Relaxed structures: I-4 ZnGa2Te4(100) on F-43m AlAs(110)

2 cells of ZnGa2Te4(100) on 6 of AlAs(110), with [001] along [001]; the film is strained by +0.6% and −4.1% in the plane and +2.0% along its normal. The learned potential PET-MAD placed the film on the substrate, for up to three pairs of terminations. DFT then relaxed up to 6 Å on each side of the interface, with the rest of the substrate held and the rest of the film rigid, and the same atoms of each slab alone.

The interface (54 Al, 54 As, 32 Ga, 64 Te and 16 Zn atoms), relaxed in r2SCAN+rVV10:
220
Lattice="0 11.3344 0 -12.0219 0 0 0 0 56" pbc="T T F"
As -10.022 4.08 6.737
As -6.015 4.08 6.737
As -2.008 4.08 6.737
As -10.022 9.747 6.737
As -6.015 9.747 6.737
As -2.008 9.747 6.737
Al -8.018 5.238 7.416
Al -4.011 5.238 7.416
Al -0.003 5.238 7.416
Al -8.018 10.906 7.416
Al -4.011 10.906 7.416
Al -0.003 10.906 7.416
Al -10.018 2.849 8.859
Al -6.01 2.849 8.859
Al -2.003 2.849 8.859
Al -10.018 8.516 8.859
Al -6.01 8.516 8.859
Al -2.003 8.516 8.859
As -8.015 1.425 8.972
As -4.008 1.425 8.972
As -0.001 1.425 8.972
As -8.015 7.093 8.972
As -4.008 7.093 8.972
As -0.001 7.093 8.972
As -10.017 4.222 10.936
As -6.01 4.222 10.936
As -2.003 4.222 10.936
As -10.017 9.889 10.936
As -6.01 9.889 10.936
As -2.003 9.889 10.936
Al -12.02 5.653 10.976
Al -8.013 5.653 10.976
Al -4.006 5.653 10.976
Al -12.02 11.32 10.976
Al -8.013 11.32 10.976
Al -4.006 11.32 10.976
As -8.015 1.417 12.958
As -4.007 1.417 12.958
As 0 1.417 12.958
Al -10.018 2.834 12.958
Al -6.011 2.834 12.958
Al -2.004 2.834 12.958
As -8.015 7.084 12.958
As -4.007 7.084 12.958
As 0 7.084 12.958
Al -10.018 8.501 12.958
Al -6.011 8.501 12.958
Al -2.004 8.501 12.958
Al -8.015 0 14.962
Al -4.007 0 14.962
Al 0 0 14.962
As -10.018 4.25 14.962
As -6.011 4.25 14.962
As -2.004 4.25 14.962
Al -8.015 5.667 14.962
Al -4.007 5.667 14.962
Al 0 5.667 14.962
As -10.018 9.918 14.962
As -6.011 9.918 14.962
As -2.004 9.918 14.962
As -8.015 1.417 16.966
As -4.007 1.417 16.966
As 0 1.417 16.966
Al -10.018 2.834 16.966
Al -6.011 2.834 16.966
Al -2.004 2.834 16.966
As -8.015 7.084 16.966
As -4.007 7.084 16.966
As 0 7.084 16.966
Al -10.018 8.501 16.966
Al -6.011 8.501 16.966
Al -2.004 8.501 16.966
Al -7.999 5.602 18.913
Al -4.022 5.629 18.94
Al -0.016 5.626 18.941
As -10.025 9.965 18.926
As -2.041 9.98 18.935
Al -7.998 0.036 18.971
Al -0.015 0.027 18.978
Al -4.058 0.07 19.043
As -10.033 4.208 19.007
As -6.002 4.195 18.993
As -2.008 4.187 19.029
As -6.017 9.928 19.002
As -7.966 7.065 20.844
Al -9.969 8.395 20.778
Al -2.076 8.451 20.822
As -4.077 7.107 20.917
As -0.036 7.112 20.924
As -8.017 1.471 20.95
As -12.013 1.348 21.052
As -4.053 1.46 21.124
Al -2.02 2.833 21.149
Al -10.038 2.873 21.121
Al -6.043 8.599 21.088
Al -6.049 2.97 21.158
Al -4.055 5.324 22.542
Al -0.098 5.319 22.554
Al -8.202 5.638 22.798
As -9.818 9.733 22.806
As -2.188 9.903 22.803
Al -11.971 10.96 22.829
Al -7.887 11.318 22.876
Al -4.18 0.102 23.215
As -2.073 4.131 23.245
As -10.124 4.173 23.195
As -6.115 4.332 23.243
As -6.009 9.826 23.262
Te -8.828 7.891 24.456
Te -1.943 8.049 24.659
Te -8.006 1.835 24.775
Te -0.174 0.622 25.174
Ga -4.254 0.804 25.798
Ga -6.528 11.03 26.016
Ga -9.892 1.144 26.404
Ga -1.091 9.841 26.422
Zn -9.969 7.116 26.586
Zn -3.729 7.279 26.6
Te -5.527 2.726 27.42
Te -5.764 8.418 27.41
Te -2.344 5.319 27.544
Te -11.485 2.847 27.648
Te -8.372 5.348 27.582
Te -8.535 10.805 27.849
Te -2.829 11.078 27.87
Te -11.494 8.535 28.01
Zn -6.985 1.228 29.138
Zn -0.998 1.224 29.151
Ga -4.025 3.959 29.171
Ga -6.909 6.922 29.189
Ga -9.94 4.095 29.262
Ga -1.025 6.83 29.254
Te -8.579 8.408 30.631
Te -2.568 8.408 30.631
Te -11.387 11.019 30.651
Te -5.376 11.019 30.651
Te -8.384 2.744 30.83
Te -2.373 2.744 30.83
Te -11.592 5.351 30.807
Te -5.581 5.351 30.807
Ga -9.985 1.22 32.251
Ga -3.974 1.22 32.251
Zn -9.988 6.873 32.252
Zn -3.977 6.873 32.252
Ga -6.982 9.708 32.252
Ga -0.971 9.708 32.252
Te -11.584 2.74 33.68
Te -5.573 2.74 33.68
Te -8.382 5.351 33.7
Te -2.371 5.351 33.7
Te -11.389 8.411 33.878
Te -5.378 8.411 33.878
Te -8.586 11.018 33.855
Te -2.575 11.018 33.855
Zn -6.982 1.206 35.301
Zn -0.972 1.206 35.301
Ga -9.987 4.041 35.3
Ga -3.976 4.041 35.3
Ga -6.98 6.887 35.299
Ga -0.969 6.887 35.299
Te -8.579 8.408 36.728
Te -2.568 8.408 36.728
Te -11.387 11.019 36.748
Te -5.376 11.019 36.748
Te -8.384 2.744 36.927
Te -2.373 2.744 36.927
Te -11.592 5.351 36.904
Te -5.581 5.351 36.904
Ga -9.985 1.22 38.347
Ga -3.974 1.22 38.347
Zn -9.988 6.873 38.349
Zn -3.977 6.873 38.349
Ga -6.982 9.708 38.349
Ga -0.971 9.708 38.349
Te -11.584 2.74 39.776
Te -5.573 2.74 39.776
Te -8.382 5.351 39.796
Te -2.371 5.351 39.796
Te -11.389 8.411 39.975
Te -5.378 8.411 39.975
Te -8.586 11.018 39.952
Te -2.575 11.018 39.952
Zn -6.982 1.206 41.397
Zn -0.972 1.206 41.397
Ga -9.987 4.041 41.397
Ga -3.976 4.041 41.397
Ga -6.98 6.887 41.395
Ga -0.969 6.887 41.395
Te -8.579 8.408 42.824
Te -2.568 8.408 42.824
Te -11.387 11.019 42.844
Te -5.376 11.019 42.844
Te -8.384 2.744 43.023
Te -2.373 2.744 43.023
Te -11.592 5.351 43
Te -5.581 5.351 43
Ga -9.993 1.212 44.446
Ga -3.982 1.212 44.446
Zn -9.994 6.905 44.441
Zn -3.983 6.905 44.441
Ga -6.995 9.724 44.432
Ga -0.984 9.724 44.432
Te -11.482 2.814 45.891
Te -5.471 2.814 45.891
Te -8.503 5.294 45.906
Te -2.492 5.294 45.906
Te -11.396 8.459 46.094
Te -5.386 8.459 46.094
Te -8.587 11.007 46.063
Te -2.576 11.007 46.063
Zn -7.356 1.664 47.217
Zn -1.345 1.664 47.217
Ga -6.613 6.455 47.151
Ga -0.602 6.455 47.151
Ga -9.953 3.968 47.772
Ga -3.942 3.968 47.772
Te -11.454 5.556 49.185
Te -5.443 5.556 49.185
Te -8.54 2.487 49.272
Te -2.529 2.487 49.272

The strained slab of I-4 ZnGa2Te4(100) alone (32 Ga, 64 Te and 16 Zn atoms), relaxed in r2SCAN+rVV10:
112
Lattice="0 11.3344 0 -12.0219 0 0 0 0 38.4" pbc="T T F"
Te -11.845 0.252 6.846
Te -5.834 0.252 6.845
Te -8.716 8.478 6.754
Te -2.704 8.478 6.754
Ga -7.315 9.973 8.24
Ga -1.304 9.973 8.241
Zn -9.93 7.685 8.802
Zn -3.918 7.685 8.801
Ga -10.649 1.112 8.871
Ga -4.639 1.112 8.87
Te -11.871 3.126 9.93
Te -5.859 3.126 9.93
Te -8.685 5.687 9.962
Te -2.674 5.687 9.962
Te -11.803 8.832 10.14
Te -5.792 8.831 10.14
Te -8.759 11.303 10.114
Te -2.749 11.304 10.113
Zn -7.279 1.581 11.584
Zn -1.268 1.581 11.584
Ga -10.272 4.397 11.593
Ga -4.261 4.398 11.593
Ga -7.27 7.22 11.572
Ga -1.259 7.22 11.572
Te -11.686 0.028 13.026
Te -5.676 0.028 13.026
Te -8.878 8.751 13.006
Te -2.867 8.751 13.006
Te -8.683 3.088 13.204
Te -2.672 3.088 13.204
Te -11.891 5.695 13.181
Te -5.88 5.695 13.181
Ga -10.284 1.563 14.625
Ga -4.273 1.563 14.625
Zn -10.287 7.217 14.627
Zn -4.276 7.217 14.627
Ga -7.281 10.052 14.627
Ga -1.27 10.052 14.627
Te -11.883 3.084 16.054
Te -5.872 3.084 16.054
Te -8.681 5.695 16.074
Te -2.67 5.695 16.074
Te -8.886 0.028 16.23
Te -2.875 0.028 16.23
Te -11.688 8.755 16.253
Te -5.677 8.755 16.253
Zn -7.282 1.549 17.675
Zn -1.271 1.549 17.675
Ga -10.286 4.385 17.675
Ga -4.276 4.385 17.675
Ga -7.279 7.231 17.673
Ga -1.268 7.231 17.673
Te -11.686 0.028 19.122
Te -5.676 0.028 19.122
Te -8.878 8.751 19.102
Te -2.867 8.751 19.102
Te -8.683 3.088 19.301
Te -2.672 3.088 19.301
Te -11.891 5.695 19.278
Te -5.88 5.695 19.278
Ga -10.284 1.563 20.722
Ga -4.273 1.563 20.722
Zn -10.287 7.217 20.723
Zn -4.276 7.217 20.723
Ga -7.281 10.052 20.723
Ga -1.27 10.052 20.723
Te -11.883 3.084 22.151
Te -5.872 3.084 22.151
Te -8.681 5.695 22.171
Te -2.67 5.695 22.171
Te -8.886 0.028 22.326
Te -2.875 0.028 22.326
Te -11.688 8.755 22.349
Te -5.677 8.755 22.349
Zn -7.282 1.549 23.771
Zn -1.271 1.549 23.771
Ga -10.286 4.385 23.771
Ga -4.276 4.385 23.771
Ga -7.279 7.231 23.77
Ga -1.268 7.231 23.77
Te -11.686 0.028 25.219
Te -5.676 0.028 25.219
Te -8.878 8.751 25.199
Te -2.867 8.751 25.199
Te -8.683 3.088 25.397
Te -2.672 3.088 25.397
Te -11.891 5.695 25.375
Te -5.88 5.695 25.375
Ga -10.293 1.555 26.82
Ga -4.282 1.555 26.82
Zn -10.293 7.248 26.815
Zn -4.282 7.248 26.815
Ga -7.295 10.068 26.807
Ga -1.284 10.068 26.807
Te -11.781 3.158 28.266
Te -5.771 3.158 28.266
Te -8.802 5.638 28.28
Te -2.791 5.638 28.28
Te -8.886 0.016 28.437
Te -2.875 0.016 28.437
Te -11.695 8.803 28.468
Te -5.685 8.803 28.468
Ga -6.912 6.798 29.525
Ga -0.901 6.798 29.525
Zn -7.655 2.008 29.592
Zn -1.644 2.008 29.592
Ga -10.252 4.312 30.147
Ga -4.241 4.312 30.147
Te -8.839 2.83 31.646
Te -2.828 2.83 31.646
Te -11.753 5.899 31.559
Te -5.742 5.899 31.559
